Relaxed point defects in MgAl2Se2S2 (R-3m)

Each is one defect in a periodic cell, named by the atoms that it adds and removes. Nearby atoms may have rearranged, and its site needn't be the most stable one. Unless it was free, the lattice is the bulk crystal's, which may come from another functional.

S in place of one Mg atom (Al14Mg6S15Se14, charge -1, atomic moments summing to 0.7 μB), loosely relaxed in r2SCAN+rVV10:
49
Lattice="-9.4986 -3.2904 0 -7.5989 6.5808 0 -1.8997 -1.0968 -12.554" pbc="T T T"
S -7.604 -0.054 -11.278
S -15.203 -0.016 -11.264
S -11.436 -0.024 -11.264
S -13.268 3.246 -11.253
S -9.41 2.545 -11.165
S -9.423 -3.231 -11.111
S -3.878 0.098 -11.11
S -9.698 4.635 -11.136
Al -15.192 0.189 -9.112
Al -11.398 0.205 -9.109
Al -7.599 0.209 -9.126
Al -13.317 3.476 -9.103
Al -9.51 3.611 -9.11
Al -9.484 -3.075 -8.971
Al -3.796 0.22 -8.959
Se -5.738 -0.92 -7.982
Se -13.302 -0.846 -7.956
Se -9.499 -0.838 -7.98
Se -15.174 2.354 -7.962
Se -11.393 2.421 -8.04
Se -7.601 2.419 -8.035
Se -1.894 -0.832 -7.804
Se -9.496 -3.363 -4.586
Se -11.384 -0.076 -4.634
Se -7.596 -0.101 -4.644
Se -3.807 -0.086 -4.601
Se -13.31 3.222 -4.612
Se -9.503 3.215 -4.647
Se -5.687 3.227 -4.627
Al -11.407 2.117 -3.565
Al -7.603 2.094 -3.606
Al -3.791 2.116 -3.568
Al -9.497 -1.165 -3.474
Al -5.712 -1.178 -3.512
Al -15.201 2.116 -3.469
Al -9.501 5.391 -3.489
S -7.587 2.09 -1.452
S -5.704 -1.134 -1.351
S -11.471 2.128 -1.405
S -3.734 2.085 -1.403
S -9.492 5.385 -1.358
S -9.511 -1.181 -1.347
S -15.23 2.135 -1.338
Mg -9.55 3.187 -0.208
Mg -5.604 3.213 -0.241
Mg -11.36 -0.056 -0.081
Mg -7.661 -0.086 -0.065
Mg -3.729 -0.081 -0.034
Mg -13.377 3.259 -0.031

Se in place of one Mg atom (Al14Mg6S14Se15, charge -2), loosely relaxed in r2SCAN+rVV10:
49
Lattice="-9.4986 -3.2904 0 -7.5989 6.5808 0 -1.8997 -1.0968 -12.554" pbc="T T T"
Mg -9.566 -1.247 -12.553
Mg -13.269 -1.169 -12.54
Mg -11.248 2.198 -12.522
Mg -7.561 2.182 -12.519
Mg -5.679 -1.07 -12.429
Mg -15.103 2.222 -12.449
S -9.475 -3.381 -11.233
S -15.139 -0.026 -11.153
S -11.391 -0.021 -11.185
S -7.616 -0.041 -11.178
S -3.753 -0.035 -11.197
S -13.201 3.288 -11.164
S -9.43 3.201 -11.135
Al -9.47 -3.285 -9.11
Al -3.782 0.013 -9.077
Al -15.158 0.001 -9.002
Al -11.373 0.015 -9.037
Al -7.573 0.022 -9.031
Al -13.268 3.314 -9.006
Al -9.466 3.277 -9.019
Se -9.478 -1.091 -7.971
Se -9.475 5.494 -7.958
Se -13.261 -1.095 -7.929
Se -5.683 -1.079 -7.933
Se -15.18 2.21 -7.947
Se -11.391 2.194 -7.917
Se -7.557 2.193 -7.905
Se -9.663 -3.061 -4.77
Se -7.684 0.146 -4.557
Se -3.964 0.16 -4.61
Se -13.428 3.446 -4.564
Se -9.592 3.366 -4.561
Se -5.825 3.391 -4.586
Se -11.571 0.183 -4.538
Al -9.606 5.63 -3.648
Al -5.814 -0.982 -3.463
Al -9.631 -0.926 -3.519
Al -15.463 2.316 -3.472
Al -11.559 2.349 -3.401
Al -7.684 2.342 -3.413
Al -3.936 2.331 -3.437
S -14.357 1.874 -1.562
S -9.811 5.439 -1.501
Se -7.304 5.45 -1.518
S -9.561 -1.028 -1.403
S -5.702 -1.104 -1.304
S -7.515 2.058 -1.271
S -3.769 2.093 -1.292
S -11.235 2.203 -1.263

Se in place of one Mg atom (Al14Mg6S14Se15, charge -1, atomic moments summing to 0.7 μB), loosely relaxed in r2SCAN+rVV10:
49
Lattice="-9.4986 -3.2904 0 -7.5989 6.5808 0 -1.8997 -1.0968 -12.554" pbc="T T T"
Mg -13.263 -1.19 -12.513
Mg -9.512 -1.179 -12.518
Mg -5.674 -1.056 -12.457
Mg -11.31 2.187 -12.508
Mg -7.53 2.147 -12.421
Mg -15.084 2.255 -12.366
S -9.472 -3.339 -11.221
S -3.731 -0.055 -11.233
S -11.385 -0.03 -11.208
S -7.595 -0.049 -11.168
S -9.437 3.175 -11.167
S -13.19 3.314 -11.164
S -15.114 -0.019 -11.136
Al -9.476 -3.282 -9.091
Al -3.786 0.017 -9.105
Al -15.158 0 -8.982
Al -11.382 0.012 -9.047
Al -7.573 0.022 -9.009
Al -13.271 3.313 -8.999
Al -9.468 3.286 -9.042
Se -9.487 -1.084 -7.972
Se -9.492 5.492 -7.977
Se -13.26 -1.105 -7.935
Se -5.673 -1.075 -7.941
Se -15.18 2.211 -7.945
Se -11.385 2.193 -7.94
Se -7.571 2.201 -7.912
Se -9.655 -3.152 -4.772
Se -11.565 0.127 -4.582
Se -7.677 0.092 -4.594
Se -3.975 0.124 -4.636
Se -9.604 3.325 -4.605
Se -13.433 3.386 -4.536
Se -5.836 3.399 -4.545
Al -9.644 5.582 -3.673
Al -9.632 -0.994 -3.602
Al -5.807 -1.025 -3.466
Al -7.707 2.264 -3.474
Al -3.929 2.28 -3.468
Al -15.443 2.299 -3.427
Al -11.525 2.292 -3.437
S -9.499 -1.065 -1.454
S -9.78 5.442 -1.506
S -14.488 1.957 -1.417
Se -7.268 5.851 -1.359
S -5.7 -1.088 -1.306
S -3.779 2.147 -1.312
S -11.272 2.151 -1.289
S -7.546 2.203 -1.315

Mg in place of one S atom (Al14Mg8S13Se14, charge +2), relaxed in r2SCAN+rVV10:
49
Lattice="-9.4986 -3.2904 0 -7.5989 6.5808 0 -1.8997 -1.0968 -12.554" pbc="T T T"
Mg -13.339 -0.981 -12.547
Mg -11.378 2.035 -12.461
Mg -6.097 -1.108 -12.181
Mg -18.596 2.233 -12.202
S -3.81 -0.089 -11.397
S -13.234 3.253 -11.256
S -11.413 -0.107 -11.193
S -15.238 0.013 -11.249
S -9.559 3.317 -11.247
S -9.26 -3.148 -11.126
S -7.783 0.177 -11.117
Al -3.804 -0.021 -9.16
Al -15.21 0.009 -9.072
Al -13.285 3.266 -9.065
Al -9.507 3.287 -9.055
Al -9.444 -3.258 -8.954
Al -11.388 -0.02 -9.015
Al -7.643 0.046 -8.944
Se -13.323 -1.15 -8.052
Se -5.69 -1.095 -8.052
Se -15.155 2.17 -7.951
Se -11.397 2.184 -7.977
Se -9.52 5.503 -8.047
Se -9.512 -1.084 -7.872
Se -7.61 2.252 -7.939
Se -9.483 -3.326 -4.672
Se -3.805 -0.039 -4.677
Se -11.394 -0.028 -4.616
Se -7.561 0.001 -4.619
Se -13.286 3.285 -4.598
Se -9.5 3.285 -4.618
Se -5.721 3.304 -4.617
Al -9.451 -1.142 -3.642
Al -3.846 2.149 -3.645
Al -15.207 2.212 -3.551
Al -11.392 2.168 -3.563
Al -7.617 2.187 -3.551
Al -5.664 -1.098 -3.539
Al -9.5 5.419 -3.415
S -9.529 -1.171 -1.41
Mg -1.908 0.578 -1.441
S -3.791 2.109 -1.417
S -15.218 2.198 -1.359
S -11.338 2.236 -1.383
S -7.619 2.226 -1.367
S -5.702 -1.076 -1.346
Mg -13.249 3.276 -0.079
Mg -7.604 0.05 -0.023
Mg -5.743 3.348 -0.018

Mg in place of one S atom (Al14Mg8S13Se14, charge +4), loosely relaxed in r2SCAN+rVV10:
49
Lattice="-9.4986 -3.2904 0 -7.5989 6.5808 0 -1.8997 -1.0968 -12.554" pbc="T T T"
Mg -13.264 -1.14 -12.459
Mg -9.485 -1.062 -12.497
Mg -15.177 2.164 -12.52
Mg -7.548 2.269 -12.528
Mg -11.153 -4.227 -12.307
Mg -5.832 -0.84 -12.116
Mg -11.228 1.983 -12.135
S -13.181 3.36 -11.338
S -15.123 0.021 -11.215
S -9.445 3.415 -11.177
S -9.303 -3.191 -11.114
S -11.399 -0.156 -11.088
S -3.706 -0.035 -11.14
S -7.739 0.155 -11.078
Al -13.221 3.355 -9.114
Al -15.154 0.071 -9.039
Al -3.854 0.114 -8.97
Al -9.437 3.247 -9.003
Al -9.315 -3.146 -8.939
Al -11.38 0.002 -8.915
Al -7.597 0.09 -8.904
Se -15.074 2.247 -7.959
Se -11.372 2.25 -7.963
Se -5.681 -1.076 -7.942
Se -13.312 -1.049 -7.865
Se -7.539 2.293 -7.878
Se -9.447 5.547 -7.932
Se -9.472 -1.025 -7.812
Al -9.426 5.49 -5.439
Se -9.356 -3.253 -4.729
Se -11.443 -0.119 -4.626
Se -7.699 0.041 -4.586
Se -13.358 3.227 -4.637
Se -5.683 3.2 -4.553
Se -9.517 3.311 -4.443
Se -3.739 -0.142 -4.326
Al -5.926 -1.176 -3.593
Al -11.506 2.041 -3.626
Al -9.556 -1.143 -3.482
Al -15.235 2.093 -3.501
Al -7.559 2.179 -3.419
Al -3.797 2.165 -3.422
Mg -10.943 4.65 -2.319
S -11.26 2.375 -1.452
S -5.512 -1.086 -1.42
S -9.484 -1.129 -1.311
S -15.233 2.244 -1.337
S -7.593 2.247 -1.254
S -3.727 2.163 -1.26

Mg in place of one S atom (Al14Mg8S13Se14, charge +3, atomic moments summing to 0.4 μB), relaxed in r2SCAN+rVV10:
49
Lattice="-9.4986 -3.2904 0 -7.5989 6.5808 0 -1.8997 -1.0968 -12.554" pbc="T T T"
Mg -9.477 -1.054 -12.55
Mg -13.35 -0.974 -12.535
Mg -7.656 2.255 -12.536
Mg -11.373 1.96 -12.372
Mg -6.102 -1.121 -12.102
Mg -18.59 2.24 -12.142
S -3.815 -0.105 -11.441
S -11.409 -0.177 -11.171
S -15.245 0.005 -11.246
S -13.23 3.226 -11.242
S -9.573 3.314 -11.237
S -9.234 -3.147 -11.116
S -7.791 0.187 -11.096
Al -3.81 -0.02 -9.179
Al -15.213 0.005 -9.064
Al -11.391 -0.038 -8.989
Al -13.29 3.25 -9.048
Al -9.504 3.273 -9.041
Al -9.433 -3.257 -8.942
Al -7.643 0.047 -8.92
Se -5.681 -1.102 -8.062
Se -9.526 5.505 -8.068
Se -13.334 -1.165 -8.049
Se -11.397 2.172 -7.972
Se -9.508 -1.09 -7.852
Se -15.159 2.16 -7.932
Se -7.607 2.252 -7.923
Se -9.443 -3.276 -4.692
Se -3.849 0.004 -4.701
Se -9.491 3.227 -4.655
Se -11.4 0.005 -4.642
Se -7.548 0.014 -4.618
Se -13.295 3.296 -4.591
Se -5.729 3.321 -4.634
Al -9.499 5.459 -3.841
Al -3.845 2.212 -3.65
Al -9.46 -1.073 -3.646
Al -5.687 -1.11 -3.507
Al -15.19 2.197 -3.525
Al -11.412 2.18 -3.543
Al -7.586 2.189 -3.52
Mg -1.913 0.632 -1.503
S -9.524 -1.188 -1.428
S -3.797 2.099 -1.436
S -11.329 2.247 -1.372
S -5.657 -1.08 -1.326
S -15.257 2.199 -1.347
S -7.619 2.22 -1.346
Mg -13.251 3.263 -0.054

Mg in place of one Se atom (Al14Mg8S14Se13, charge -2), relaxed in r2SCAN+rVV10:
49
Lattice="-9.4986 -3.2904 0 -7.5989 6.5808 0 -1.8997 -1.0968 -12.554" pbc="T T T"
Mg -13.297 -1.099 -12.492
Mg -9.504 -1.091 -12.497
Mg -5.692 -1.098 -12.53
Mg -15.205 2.183 -12.499
Mg -11.397 2.213 -12.527
Mg -7.596 2.2 -12.511
Mg -9.485 5.471 -12.542
S -3.808 -0.01 -11.25
S -9.502 3.29 -11.296
S -9.465 -3.285 -11.24
S -15.19 -0.012 -11.192
S -11.406 0.018 -11.222
S -7.602 0.018 -11.231
S -13.298 3.298 -11.221
Al -9.501 4.043 -9.186
Al -3.72 -0.481 -9.072
Al -17.194 2.831 -9.062
Al -15.177 -0.107 -8.997
Al -11.406 -0.003 -9.025
Al -7.747 0.058 -9.047
Al -13.261 3.263 -9.028
Se -13.238 -1.309 -8.069
Se -9.553 -1.235 -8.07
Se -11.315 2.255 -8.055
Se -7.753 2.328 -8.061
Se -5.871 -1.098 -8.018
Se -15.077 2.094 -7.973
Mg -1.911 -0.626 -6.878
Se -9.44 -3.291 -4.563
Se -11.393 -0.026 -4.593
Se -7.611 -0.01 -4.617
Se -3.827 -0.002 -4.584
Se -13.252 3.292 -4.591
Se -9.484 3.262 -4.612
Se -5.683 3.289 -4.607
Al -9.495 5.464 -3.553
Al -9.482 -1.097 -3.492
Al -5.74 -1.095 -3.472
Al -15.129 2.19 -3.494
Al -11.38 2.165 -3.496
Al -7.577 2.173 -3.512
Al -3.819 2.193 -3.492
S -7.594 2.185 -1.362
S -9.511 5.485 -1.405
S -9.5 -1.091 -1.342
S -5.719 -1.108 -1.323
S -15.164 2.169 -1.35
S -11.399 2.189 -1.34
S -3.794 2.197 -1.342

Mg in place of one Se atom (Al14Mg8S14Se13, charge -4), loosely relaxed in r2SCAN+rVV10:
49
Lattice="-9.4986 -3.2904 0 -7.5989 6.5808 0 -1.8997 -1.0968 -12.554" pbc="T T T"
Mg -9.507 -1.142 -12.505
Mg -1.936 -1.089 -12.545
Mg -15.232 2.179 -12.491
Mg -11.384 2.216 -12.538
Mg -7.603 2.182 -12.522
S -3.847 0 -11.314
S -9.548 -3.315 -11.17
S -15.195 -0.002 -11.235
S -11.403 -0.013 -11.244
S -7.644 0.012 -11.216
S -13.286 3.298 -11.245
S -9.507 3.321 -11.208
Al -3.387 -0.171 -9.116
Al -11.428 -0.033 -9.041
Al -7.566 0.041 -9.029
Al -15.218 0.091 -9.033
Al -13.268 3.324 -9.042
Al -9.585 3.652 -8.959
Al -9.87 -3.331 -8.935
Se -13.361 -1.092 -8.083
Se -5.685 -1.072 -8.066
Se -11.411 2.139 -8.053
Se -7.604 2.228 -8.065
Se -15.189 2.294 -8.067
Se -9.48 -1.012 -8.001
Mg -9.457 5.486 -7.074
Se -3.388 -0.198 -5.111
Se -7.704 -0.035 -4.67
Se -9.377 -3.306 -4.591
Se -9.43 3.157 -4.564
Se -5.681 3.357 -4.644
Se -11.574 -0.07 -4.515
Se -13.214 3.48 -4.475
Al -9.604 -1.071 -3.569
Al -9.408 5.396 -3.623
Al -4.235 1.733 -3.477
Al -11.441 2.137 -3.517
Al -7.458 2.097 -3.548
Al -15.049 2.248 -3.509
Al -5.617 -0.554 -3.409
S -9.544 5.485 -1.463
S -9.489 -1.105 -1.403
S -15.216 2.172 -1.351
S -7.582 2.171 -1.373
S -3.796 2.198 -1.364
S -5.75 -1.155 -1.29
S -11.387 2.196 -1.343
Mg -11.39 -0.016 -0.021
Mg -3.866 0.024 0.001

Mg in place of one Se atom (Al14Mg8S14Se13, charge -1, atomic moments summing to 0.3 μB), relaxed in r2SCAN+rVV10:
49
Lattice="-9.4986 -3.2904 0 -7.5989 6.5808 0 -1.8997 -1.0968 -12.554" pbc="T T T"
Mg -13.295 -1.091 -12.522
Mg -9.498 -1.084 -12.518
Mg -5.704 -1.09 -12.529
Mg -18.979 2.197 -12.543
Mg -15.192 2.185 -12.526
Mg -11.388 2.223 -12.489
Mg -7.602 2.223 -12.501
S -3.812 -0.003 -11.263
S -9.454 -3.291 -11.249
S -15.176 -0.015 -11.194
S -11.401 0.014 -11.223
S -7.613 0.029 -11.227
S -13.305 3.303 -11.214
S -9.491 3.353 -11.227
Al -3.806 -0.462 -9.109
Al -17.107 2.877 -9.076
Al -9.533 3.979 -9.089
Al -15.178 -0.138 -9.006
Al -11.399 -0.027 -9.035
Al -7.744 0.053 -9.048
Al -13.263 3.246 -9.029
Se -13.223 -1.34 -8.048
Se -9.547 -1.249 -8.046
Se -5.89 -1.115 -8.002
Se -15.055 2.056 -7.962
Se -11.316 2.234 -8.047
Se -7.756 2.322 -8.045
Mg -1.907 -0.519 -6.992
Se -9.489 -3.311 -4.579
Se -11.391 -0.011 -4.605
Se -7.601 -0.007 -4.609
Se -3.785 -0.024 -4.585
Se -13.282 3.278 -4.613
Se -9.485 3.277 -4.6
Se -5.682 3.263 -4.619
Al -9.495 -1.093 -3.502
Al -5.731 -1.126 -3.499
Al -15.155 2.153 -3.515
Al -11.399 2.178 -3.503
Al -7.577 2.177 -3.499
Al -3.793 2.192 -3.5
Al -9.495 5.444 -3.48
S -9.495 -1.092 -1.352
S -5.704 -1.096 -1.35
S -15.176 2.183 -1.369
S -3.804 2.2 -1.351
S -11.386 2.2 -1.349
S -7.601 2.211 -1.347
S -9.506 5.485 -1.346

Mg in place of one Se atom (Al14Mg8S14Se13, charge -3, atomic moments summing to 0.4 μB), loosely relaxed in r2SCAN+rVV10:
49
Lattice="-9.4986 -3.2904 0 -7.5989 6.5808 0 -1.8997 -1.0968 -12.554" pbc="T T T"
Mg -9.498 -1.124 -12.513
Mg -15.22 2.18 -12.507
S -3.827 -0.008 -11.29
S -9.523 -3.308 -11.157
S -15.178 -0.008 -11.234
S -11.396 0.01 -11.245
S -7.635 0.036 -11.213
S -13.287 3.311 -11.233
S -9.511 3.332 -11.234
Al -3.59 -0.337 -9.108
Al -11.422 -0.028 -9.056
Al -15.184 0.008 -9.045
Al -7.63 0.116 -9.039
Al -13.285 3.317 -9.048
Al -9.718 3.717 -9.04
Al -9.652 -3.359 -8.931
Se -13.299 -1.21 -8.097
Se -7.679 2.335 -8.073
Se -5.773 -1.064 -8.041
Se -9.482 -1.022 -7.998
Se -15.123 2.202 -8.011
Se -11.43 2.16 -8.026
Mg -9.367 5.584 -7.03
Se -3.396 -0.201 -5.119
Se -7.702 -0.028 -4.654
Se -9.387 -3.313 -4.587
Se -9.435 3.172 -4.577
Se -5.676 3.345 -4.638
Se -11.573 -0.072 -4.509
Se -13.221 3.485 -4.471
Al -9.604 -1.066 -3.56
Al -7.476 2.113 -3.551
Al -9.422 5.398 -3.616
Al -4.229 1.719 -3.468
Al -11.444 2.141 -3.523
Al -15.049 2.238 -3.51
Al -5.617 -0.576 -3.398
S -9.55 5.497 -1.457
S -9.482 -1.108 -1.389
S -7.581 2.182 -1.376
S -3.78 2.196 -1.357
S -5.75 -1.149 -1.27
S -15.206 2.176 -1.348
S -11.383 2.2 -1.347
Mg -11.377 -0.008 -0.027
Mg -3.857 0.029 -0.008
Mg -0.024 0.007 -0.013
Mg -9.488 3.324 -0.018
Mg -5.687 3.281 0.001

Al in place of one S atom (Al15Mg7S13Se14, charge +3), relaxed in r2SCAN+rVV10:
49
Lattice="-9.4986 -3.2904 0 -7.5989 6.5808 0 -1.8997 -1.0968 -12.554" pbc="T T T"
Mg -9.451 -1.055 -12.51
Mg -13.358 -0.939 -12.502
Mg -7.687 2.24 -12.499
Mg -11.375 1.951 -12.4
Mg -6.091 -1.217 -12.184
Mg -18.593 2.155 -12.209
S -3.814 -0.139 -11.51
S -11.397 -0.186 -11.169
S -15.268 -0.007 -11.242
S -13.237 3.177 -11.238
S -9.591 3.277 -11.217
S -9.278 -3.182 -11.145
S -7.716 0.142 -11.109
Al -3.802 -0.054 -9.205
Al -15.228 -0.011 -9.058
Al -9.444 -3.284 -8.966
Al -11.387 -0.051 -8.986
Al -13.288 3.224 -9.046
Al -9.508 3.255 -9.023
Al -7.629 0.027 -8.927
Se -13.338 -1.198 -8.081
Se -5.664 -1.122 -8.075
Se -9.532 5.491 -8.071
Se -11.396 2.151 -7.955
Se -9.498 -1.116 -7.876
Se -15.169 2.147 -7.94
Se -7.613 2.227 -7.911
Se -9.474 -3.278 -4.688
Se -3.805 0.007 -4.7
Se -11.388 0.064 -4.671
Se -7.556 0.075 -4.623
Se -13.295 3.332 -4.6
Se -5.732 3.344 -4.634
Se -9.487 3.417 -4.488
Al -9.463 -1.072 -3.717
Al -3.826 2.216 -3.727
Al -15.199 2.237 -3.554
Al -5.677 -1.057 -3.546
Al -11.4 2.235 -3.546
Al -7.6 2.241 -3.508
Al -9.497 5.631 -3.464
S -9.593 -1.188 -1.469
S -3.721 2.082 -1.484
S -5.711 -1.097 -1.354
Al -1.902 0.723 -1.446
S -15.234 2.153 -1.364
S -11.342 2.232 -1.366
S -7.601 2.186 -1.326
Mg -13.265 3.25 -0.074

Al in place of one S atom (Al15Mg7S13Se14, charge +5), loosely relaxed in r2SCAN+rVV10:
49
Lattice="-9.4986 -3.2904 0 -7.5989 6.5808 0 -1.8997 -1.0968 -12.554" pbc="T T T"
Mg -15.276 2.268 -12.519
Mg -7.525 2.382 -12.523
Mg -13.59 -1.245 -12.44
Mg -9.149 -1.14 -12.443
Mg -5.86 -0.917 -12.406
Mg -11.204 -4.188 -12.287
S -11.387 -0.043 -11.328
S -3.777 -0.079 -11.224
S -15.151 0.148 -11.199
Mg -11.366 2.4 -11.218
S -13.448 3.471 -11.178
S -7.625 0.262 -11.142
S -9.301 3.504 -11.069
S -9.413 -3.15 -11.048
Al -11.378 -0.008 -9.036
Al -15.181 0.126 -9.017
Al -7.586 0.146 -8.961
Al -3.859 0.075 -9.019
Al -13.411 3.453 -8.98
Al -9.408 -3.15 -8.861
Al -9.357 3.386 -8.873
Se -11.41 2.262 -8.17
Se -13.283 -1.025 -8.01
Se -5.716 -0.986 -7.898
Se -9.492 -0.944 -7.895
Se -15.171 2.259 -7.845
Se -7.504 2.296 -7.844
Se -9.505 5.613 -7.83
Al -9.554 5.546 -5.11
Se -3.972 0.133 -4.757
Se -9.516 3.183 -4.844
Se -9.414 -3.183 -4.713
Se -11.442 0.038 -4.72
Se -13.374 3.352 -4.654
Se -7.584 0.03 -4.628
Se -5.657 3.394 -4.646
Al -9.551 -1.014 -3.684
Al -11.478 2.251 -3.737
Al -7.544 2.261 -3.721
Al -3.786 2.248 -3.569
Al -5.707 -1.086 -3.534
Al -15.233 2.231 -3.51
S -11.444 2.267 -1.507
S -7.592 2.305 -1.48
S -5.553 -1.102 -1.354
S -9.517 -0.893 -1.429
S -3.888 2.188 -1.386
S -15.337 2.336 -1.327
Al -9.514 1.353 -1.11

Al in place of one S atom (Al15Mg7S13Se14, charge -1), loosely relaxed in r2SCAN+rVV10:
49
Lattice="-9.4986 -3.2904 0 -7.5989 6.5808 0 -1.8997 -1.0968 -12.554" pbc="T T T"
Mg -9.508 5.466 -12.513
Mg -11.561 2.112 -12.362
Mg -5.805 -1.158 -12.223
S -15.252 -0.076 -11.251
S -9.519 -3.313 -11.206
S -11.452 -0.096 -11.172
S -7.706 0.016 -11.169
S -3.823 -0.049 -11.164
S -9.572 3.264 -11.23
S -13.415 3.206 -11.051
Al -15.235 -0.011 -9.094
Al -9.541 3.293 -9.061
Al -9.515 -3.289 -9.048
Al -11.431 -0.017 -9.013
Al -7.652 0.009 -9.007
Al -3.837 0.007 -8.999
Al -13.35 3.261 -8.907
Se -7.635 2.207 -7.968
Se -9.525 5.48 -7.962
Se -13.355 -1.084 -7.948
Se -9.534 -1.114 -7.932
Se -5.75 -1.088 -7.915
Se -15.274 2.136 -7.917
Se -11.405 2.172 -7.919
Se -3.825 0.114 -4.868
Se -9.125 -3.193 -4.832
Se -9.334 3.24 -4.793
Se -11.256 -0.039 -4.597
Se -7.433 -0.018 -4.453
Se -13.144 3.28 -4.539
Se -5.573 3.287 -4.524
Al -9.276 5.642 -4.04
Al -9.44 -1.098 -3.573
Al -3.585 2.178 -3.591
Al -15.067 2.199 -3.535
Al -7.539 2.195 -3.54
Al -5.334 -1.145 -3.429
Al -11.147 3.313 -3.094
Al -10.13 5.389 -1.779
S -9.517 -1.21 -1.361
S -3.792 2.025 -1.382
S -15.265 2.161 -1.352
S -5.731 -1.069 -1.254
S -11.423 2.079 -1.28
S -7.726 2.266 -1.342
Mg -11.436 -0.121 -0.082
Mg -7.683 -0.002 -0.064
Mg -5.727 3.23 -0.104
Mg -13.329 3.235 -0.028

Al in place of one S atom (Al15Mg7S13Se14, charge -3), loosely relaxed in r2SCAN+rVV10:
49
Lattice="-9.4986 -3.2904 0 -7.5989 6.5808 0 -1.8997 -1.0968 -12.554" pbc="T T T"
Mg -18.76 2.13 -12.546
S -9.319 -3.341 -11.161
S -11.302 -0.15 -11.207
S -7.453 -0.079 -11.179
S -3.668 -0.061 -11.234
S -15.05 -0.049 -11.193
S -13.113 3.222 -11.221
S -9.378 3.222 -11.132
Al -11.336 -0.034 -9.062
Al -3.749 -0.025 -9.083
Al -13.241 3.247 -9.068
Al -9.418 -3.297 -9.007
Al -15.123 -0.026 -9.045
Al -7.507 -0.018 -9.034
Al -9.406 3.237 -8.99
Se -13.23 -1.127 -7.959
Se -9.433 -1.094 -7.954
Se -5.622 -1.15 -7.968
Se -11.356 2.141 -7.969
Se -9.447 5.47 -7.977
Se -15.131 2.16 -7.933
Se -7.493 2.153 -7.903
Se -9.632 -3.101 -4.882
Se -9.737 3.269 -4.879
Se -4.191 0.254 -4.775
Se -11.612 0.055 -4.531
Se -7.759 0.108 -4.528
Se -13.482 3.353 -4.535
Se -6.059 3.527 -4.331
Al -9.792 5.653 -3.941
Al -5.916 -1.065 -3.594
Al -9.594 -1.033 -3.614
Al -11.579 2.329 -3.605
Al -4.128 2.349 -3.508
Al -16.358 2.202 -2.899
Al -8.203 3.186 -2.899
Al -9.119 5.254 -1.67
S -9.396 -1.144 -1.398
S -5.539 -1.148 -1.386
S -11.253 2.091 -1.414
S -3.721 2.107 -1.351
S -7.363 1.961 -1.242
S -14.884 2.152 -1.232
Mg -7.458 -0.153 -0.058
Mg -11.306 -0.085 -0.129
Mg -3.645 -0.083 -0.062
Mg -13.05 3.268 -0.068
Mg -9.291 3.094 -0.001
Mg -5.588 3.244 -0.001

Al in place of one S atom (Al15Mg7S13Se14, charge +4, atomic moments summing to 0.4 μB), loosely relaxed in r2SCAN+rVV10:
49
Lattice="-9.4986 -3.2904 0 -7.5989 6.5808 0 -1.8997 -1.0968 -12.554" pbc="T T T"
Mg -15.267 2.312 -12.467
Mg -13.454 -1.14 -12.363
Mg -9.309 -1.064 -12.359
Mg -5.875 -0.905 -12.362
Mg -7.501 2.378 -12.448
Mg -11.209 -4.241 -12.198
Mg -11.362 2.222 -12.01
S -11.395 -0.075 -11.23
S -3.783 -0.045 -11.202
S -15.154 0.166 -11.163
S -13.307 3.427 -11.236
S -7.64 0.239 -11.099
S -9.443 3.413 -11.109
S -9.406 -3.155 -11.022
Al -11.394 0.048 -9.018
Al -15.179 0.129 -8.981
Al -3.86 0.108 -9.002
Al -13.29 3.403 -9.035
Al -7.584 0.134 -8.916
Al -9.461 3.328 -8.91
Al -9.39 -3.133 -8.838
Se -13.295 -1.019 -7.952
Se -11.415 2.255 -7.989
Se -5.695 -1.023 -7.921
Se -9.501 -0.938 -7.859
Se -15.122 2.287 -7.872
Se -7.545 2.319 -7.863
Se -9.5 5.604 -7.862
Al -9.534 5.59 -5.171
Se -9.522 3.243 -4.84
Se -9.382 -3.162 -4.726
Se -11.494 0.041 -4.694
Se -3.955 0.14 -4.699
Se -7.531 0.045 -4.629
Se -13.356 3.35 -4.576
Se -5.691 3.388 -4.568
Al -9.538 -0.971 -3.708
Al -11.422 2.253 -3.68
Al -7.619 2.27 -3.665
Al -5.699 -1.08 -3.485
Al -15.239 2.241 -3.464
Al -3.807 2.258 -3.499
Al -9.514 1.188 -1.845
S -9.513 -1.012 -1.435
S -11.376 2.317 -1.423
S -7.669 2.349 -1.392
S -5.64 -1.028 -1.3
S -3.822 2.238 -1.314
S -15.33 2.325 -1.28

Al in place of one S atom (Al15Mg7S13Se14, charge -2, atomic moments summing to 0.3 μB), loosely relaxed in r2SCAN+rVV10:
49
Lattice="-9.4986 -3.2904 0 -7.5989 6.5808 0 -1.8997 -1.0968 -12.554" pbc="T T T"
Mg -7.508 2.146 -12.544
Mg -18.808 2.101 -12.422
Mg -11.217 2.057 -12.428
S -9.336 -3.33 -11.162
S -11.319 -0.138 -11.203
S -7.485 -0.066 -11.189
S -3.693 -0.055 -11.221
S -15.071 -0.043 -11.213
S -13.151 3.238 -11.218
S -9.378 3.214 -11.071
Al -15.13 -0.023 -9.058
Al -11.338 -0.035 -9.054
Al -3.755 -0.023 -9.063
Al -13.242 3.257 -9.058
Al -9.419 -3.288 -9.007
Al -7.522 -0.007 -9.039
Al -9.411 3.24 -8.927
Se -13.239 -1.121 -7.966
Se -5.639 -1.144 -7.971
Se -11.374 2.138 -7.954
Se -9.448 5.485 -7.96
Se -9.434 -1.087 -7.95
Se -15.134 2.16 -7.949
Se -7.484 2.153 -7.892
Se -9.603 -3.095 -4.857
Se -9.749 3.281 -4.873
Se -4.191 0.225 -4.813
Se -11.575 0.055 -4.537
Se -13.531 3.346 -4.481
Se -5.922 3.453 -4.481
Se -7.771 0.194 -4.448
Al -9.804 5.652 -3.982
Al -9.587 -1.028 -3.573
Al -5.917 -1.041 -3.572
Al -11.589 2.324 -3.585
Al -4.034 2.287 -3.531
Al -16.149 2.086 -3.107
Al -7.996 3.044 -3.128
Al -9.029 5.203 -1.751
S -9.453 -1.22 -1.37
S -5.548 -1.117 -1.374
S -3.734 2.113 -1.359
S -11.231 2.16 -1.404
S -7.468 2.049 -1.218
S -14.993 2.166 -1.221
Mg -11.318 -0.055 -0.115
Mg -7.497 -0.138 -0.068
Mg -13.094 3.269 -0.079
Mg -3.671 -0.062 -0.018
